Relaxed surfaces of As2S5 (R3c)

Miller indices refer to the conventional cell with roughly a = 13.0 Å, c = 17.4 Å. A slab's termination, or an adsorbate's site, needn't be the most stable one. Unless it was free, the lattice is the bulk crystal's, which may come from another functional.

A (01-12) slab (16 As and 40 S atoms), relaxed in r2SCAN with the first 20 atoms held:
56
Lattice="9.686 0 0 0 13.1373 0 0 0 27.5649" pbc="T T F"
S 2.871 8.512 11.282
S 7.714 11.194 11.282
S 3.188 2.111 11.406
S 8.031 4.458 11.406
As 2.667 0 11.957
As 7.51 6.569 11.957
S 9.386 7.681 12.482
S 4.543 12.025 12.482
S 1.403 0 13.549
S 6.246 6.569 13.549
S 6.314 2.087 14.016
S 1.471 4.481 14.016
S 2.789 7.599 14.948
S 7.632 12.107 14.948
As 7.177 1.079 15.562
As 2.334 5.49 15.562
S 9.091 2.106 16.107
S 4.248 4.463 16.107
S 8.949 9.107 16.109
S 4.106 10.599 16.109
S 7.083 8.597 6.918
S 2.24 11.109 6.918
S 3.564 1.055 7.883
S 8.407 5.513 7.883
As 7.952 7.626 8.478
As 3.109 12.08 8.478
S 0.181 8.661 9.019
S 5.024 11.045 9.019
S 0.064 2.529 9.057
S 4.907 4.04 9.057
As 4.518 2.118 9.603
As 9.361 4.451 9.603
S 6.428 1.076 10.146
S 1.585 5.493 10.146
S 6.526 7.565 10.206
S 1.683 12.141 10.206
As 1.126 7.598 10.755
As 5.969 12.108 10.755
As 3.727 8.678 16.671
As 8.57 11.028 16.671
S 5.643 7.649 17.221
S 0.8 12.057 17.221
S 5.747 1.012 17.284
S 0.904 5.557 17.284
As 0.352 1.028 17.832
As 5.195 5.541 17.832
S 2.091 1.941 18.369
S 6.934 4.628 18.369
S 2.385 8.682 18.463
S 7.228 11.024 18.463
As 1.878 6.573 19.027
As 6.721 13.133 19.027
S 8.619 1.065 19.567
S 3.776 5.504 19.567
S 0.611 6.571 20.613
S 5.454 13.135 20.613

A (11-20) slab (16 As and 40 S atoms), relaxed in r2SCAN:
56
Lattice="9.686 0 0 1.5537 14.1518 0 0 0 28.5094" pbc="T T F"
S 10.443 13.145 6.931
S 7.633 3.948 8.841
S 4.787 5.968 8.751
S 2.018 8.11 8.864
As 10.818 13.611 8.872
S 1.016 1.177 8.968
As 6.676 5.441 9.836
As 3.735 7.621 9.842
S 7.361 0.072 9.881
S 5.096 9.399 9.89
S 1.978 11.819 9.923
S 8.024 7.226 9.979
As 6.958 8.896 11.03
As 1.465 1.68 11.107
S 8.166 10.529 11.126
S 2.795 3.216 11.193
S 6.162 4.761 11.908
S 3.233 6.936 11.916
As 7.774 0.591 12.017
As 2.413 12.353 12.059
S 3.907 14.02 12.084
S 9.259 2.262 12.162
S 6.028 1.159 12.902
As 5.128 6.419 13.003
S 6.405 8.256 13.105
S 3.191 10.754 13.052
S 10.188 12.955 13.063
S 9.543 5.8 13.613
S 4.7 5.8 14.896
S 1.562 8.256 15.404
S 5.345 12.955 15.447
As 9.971 6.419 15.507
S 8.034 10.754 15.457
S 1.185 1.159 15.607
S 4.416 2.262 16.348
S 8.75 14.02 16.426
As 2.931 0.591 16.492
As 7.256 12.353 16.451
S 1.319 4.761 16.601
S 8.077 6.936 16.593
S 7.638 3.216 17.317
As 6.308 1.68 17.403
S 3.323 10.529 17.383
As 2.115 8.896 17.479
S 3.181 7.226 18.53
S 2.518 0.072 18.628
S 9.939 9.399 18.62
S 6.821 11.819 18.587
As 1.832 5.441 18.674
As 8.578 7.621 18.667
S 5.859 1.177 19.541
S 6.861 8.11 19.645
As 5.975 13.611 19.638
S 2.79 3.948 19.668
S 9.63 5.968 19.758
S 5.6 13.145 21.578

A (10-11) slab (16 As and 40 S atoms), relaxed in r2SCAN with the first 37 atoms held:
56
Lattice="9.686 0 0 -0.7768 9.6548 0 0 0 34.438" pbc="T T F"
S 9.386 3.15 11.425
S 0.802 9.599 11.436
S 4.106 7.793 11.754
As 8.573 8.497 11.821
As 7.51 2.008 11.883
S 8.949 6.778 12.848
S 6.246 3.175 12.966
S 8.031 0.168 13.056
S 2.789 4.9 13.163
As 3.73 6.896 13.545
S 5.645 6.594 14.673
S 1.471 2.097 14.814
S 2.411 8.226 14.775
As 2.334 3.916 15.126
S 4.248 3.616 16.25
S 0.903 5.232 16.239
S 6.314 0.468 16.568
As 5.193 5.614 16.635
As 1.891 7.193 16.697
S 6.937 5.377 17.662
S 0.626 8.36 17.78
S 3.766 6.822 17.87
S 9.091 2.013 17.977
As 7.177 0.915 18.359
S 6.855 8.685 19.487
S 5.746 2.123 19.589
S 2.094 3.552 19.628
As 0.35 2.545 19.941
S 0.802 0.661 21.064
S 8.609 3.866 21.054
S 3.329 8.51 21.382
As 7.796 9.214 21.449
As 6.734 2.724 21.511
S 8.172 7.494 22.476
S 5.469 3.891 22.595
S 7.254 0.885 22.684
S 2.012 5.617 22.791
S 6.273 9.354 6.958
S 0.155 1.285 8.346
As 7.929 0.181 8.725
S 6.528 1.43 9.95
S 7.606 7.968 9.876
S 2.85 2.835 9.955
As 1.117 1.826 10.301
As 2.945 7.618 23.173
S 4.853 7.321 24.317
S 1.595 8.952 24.36
S 0.678 2.826 24.462
As 1.542 4.646 24.76
S 3.431 4.376 25.933
S 0.121 5.963 25.89
As 4.39 6.37 26.294
As 1.076 7.952 26.296
S 6.111 6.132 27.348
S -0.206 9.122 27.35
S 2.969 7.651 27.462

A (11-23) slab (24 As and 60 S atoms), relaxed in r2SCAN with the first 56 atoms held:
84
Lattice="9.686 0 0 -0.7768 20.9379 0 0 0 31.905" pbc="T T F"
S 5.537 14.221 11.38
As 3.73 0.381 11.651
As 1.557 17.945 11.685
As 6.734 5.378 12.367
S 8.609 6.602 12.486
S 3.471 17.163 12.545
S 4.868 20.532 12.514
S 7.254 3.205 12.562
As 6.4 13.794 13.176
S 6.855 11.601 13.31
S 8.314 14.944 13.341
S 0.126 18.602 13.279
S 2.411 0.996 13.355
As 4.416 18.759 13.805
S 5.469 5.916 13.866
S 6.16 18.077 14.608
As 1.114 20.133 14.587
S 2.012 7.358 14.834
S 4.969 14.3 14.823
S 3.329 10.574 14.913
S 0.694 4.109 15.011
As 7.796 11.169 15.296
As -0.427 14.514 15.329
S 8.172 9.17 15.417
S 0.025 12.325 15.461
S 1.317 15.552 15.515
S 2.989 19.264 15.457
S 5.537 1.856 15.819
As 1.557 5.581 16.125
As 2.953 8.955 16.091
S -0.151 20.672 16.085
As 5.957 13.951 16.807
S 7.832 15.176 16.925
S 3.471 4.798 16.984
S 4.868 8.168 16.953
S 6.478 11.778 17.002
As 6.4 1.429 17.615
S 0.126 6.238 17.718
S 6.078 20.175 17.75
S 8.314 2.58 17.781
S 1.634 9.57 17.795
As 4.416 6.395 18.245
S 4.692 14.489 18.305
S 6.16 5.712 19.048
As 1.114 7.769 19.027
S 4.969 1.936 19.263
S 1.235 15.932 19.274
S 2.552 19.148 19.353
S -0.083 12.683 19.45
As 7.019 19.743 19.736
As 9.259 2.15 19.769
S 2.989 6.9 19.897
S 7.395 17.743 19.857
S -0.751 20.898 19.901
S 1.317 3.187 19.954
S -0.151 8.307 20.525
S 6.208 5.567 6.939
As 7.112 5.201 8.721
S 7.592 3.021 8.889
S 9.004 6.394 8.871
S 5.73 5.75 10.397
S 2.004 19.727 10.401
S 4.114 2.002 10.481
S 0.689 16.497 10.551
As 0.312 5.986 10.841
As 8.581 2.613 10.856
S 8.996 0.623 10.985
S 0.794 3.802 10.974
S 2.034 7.062 10.977
As 2.171 17.53 20.531
As 0.775 14.154 20.564
As 5.945 1.576 21.246
S 7.841 2.769 21.391
S 4.08 16.742 21.408
S 5.681 20.34 21.428
S 2.669 13.378 21.476
S 9.039 14.786 22.178
S 0.812 18.148 22.199
S 4.678 2.111 22.74
As 3.623 14.981 22.718
S 5.348 14.288 23.54
As 0.304 16.365 23.455
S 2.201 15.569 24.348
S 8.709 16.91 24.934
